Relaxed structures: Pm-3m CsHgF3(110) on F-43m InSb(110)

1 cell of CsHgF3(110) on 1 of InSb(110), with [001] along [1-10]; the film is strained by +0.9% and +0.9% in the plane and −0.9% along its normal. The learned potential PET-MAD placed the film on the substrate, for up to three pairs of terminations. DFT then relaxed up to 6 Å on each side of the interface, with the rest of the substrate held and the rest of the film rigid, and the same atoms of each slab alone.

The interface (7 Cs, 21 F, 7 Hg, 10 In and 10 Sb atoms), relaxed in r2SCAN+rVV10:
55
Lattice="4.6157 0 0 0 6.5275 0 0 0 57.6" pbc="T T F"
Sb 0 5.098 6.691
In 2.305 3.734 7.509
In 0.006 6.472 9.192
Sb 2.314 1.583 9.287
In 2.308 3.264 11.561
Sb 0 4.896 11.561
In 0 0 13.869
Sb 2.308 1.632 13.869
In 2.308 3.264 16.176
Sb 0 4.896 16.176
In 0 0 18.484
Sb 2.308 1.632 18.484
In 2.308 3.264 20.792
Sb 0 4.896 20.792
In 0 0 23.1
Sb 2.308 1.632 23.1
Sb 4.548 4.829 25.323
In 2.236 3.214 25.485
In 0.311 0.044 27.458
Sb 2.519 1.685 27.87
F 0.851 5.139 28.834
Hg 1.44 2.506 30.214
F 3.885 2.489 30.746
Cs 3.542 5.636 30.853
F 1.339 0.732 32.007
F 1.389 3.972 31.973
Hg 1.336 5.692 33.634
Cs 3.675 2.404 33.675
F 3.65 5.646 33.762
F 1.35 0.833 35.221
F 1.35 4.097 35.221
Hg 1.35 2.465 36.823
F 3.658 2.465 36.823
Cs 3.658 5.729 36.823
F 1.35 0.833 38.424
F 1.35 4.097 38.424
Cs 3.658 2.465 40.025
Hg 1.35 5.729 40.025
F 3.658 5.729 40.025
F 1.35 0.833 41.627
F 1.35 4.097 41.627
Hg 1.35 2.465 43.228
F 3.658 2.465 43.228
Cs 3.658 5.729 43.228
F 1.35 0.833 44.829
F 1.35 4.097 44.829
Cs 3.66 2.504 46.433
Hg 1.352 5.794 46.419
F 3.661 5.883 46.431
F 1.346 4.143 47.872
F 1.348 0.846 48.269
F 3.659 2.152 49.554
Cs 3.655 5.589 49.595
Hg 1.351 2.493 49.651
F 1.343 4.184 50.864

The strained slab of Pm-3m CsHgF3(110) alone (7 Cs, 21 F and 7 Hg atoms), relaxed in r2SCAN+rVV10:
35
Lattice="4.6157 0 0 0 6.5275 0 0 0 35.84" pbc="T T F"
F 1.354 4.204 7.109
Hg 1.355 2.526 8.326
F 3.663 2.195 8.437
Cs 3.662 5.621 8.354
F 1.355 0.843 9.671
F 1.353 4.155 10.097
Cs 3.662 2.545 11.519
Hg 1.355 5.835 11.517
F 3.663 5.905 11.521
F 1.354 0.871 13.11
F 1.354 4.135 13.11
Hg 1.354 2.503 14.711
F 3.662 2.503 14.711
Cs 3.662 5.767 14.711
F 1.354 0.871 16.313
F 1.354 4.135 16.313
Cs 3.662 2.503 17.914
Hg 1.354 5.767 17.914
F 3.662 5.767 17.914
F 1.354 0.871 19.516
F 1.354 4.135 19.516
Hg 1.354 2.503 21.117
F 3.662 2.503 21.117
Cs 3.662 5.767 21.117
F 1.354 0.871 22.718
F 1.354 4.135 22.718
Cs 3.664 2.541 24.322
Hg 1.356 5.832 24.308
F 3.665 5.921 24.32
F 1.35 4.18 25.761
F 1.353 0.884 26.158
F 3.664 2.19 27.443
Hg 1.356 2.531 27.54
Cs 3.659 5.627 27.484
F 1.347 4.221 28.753
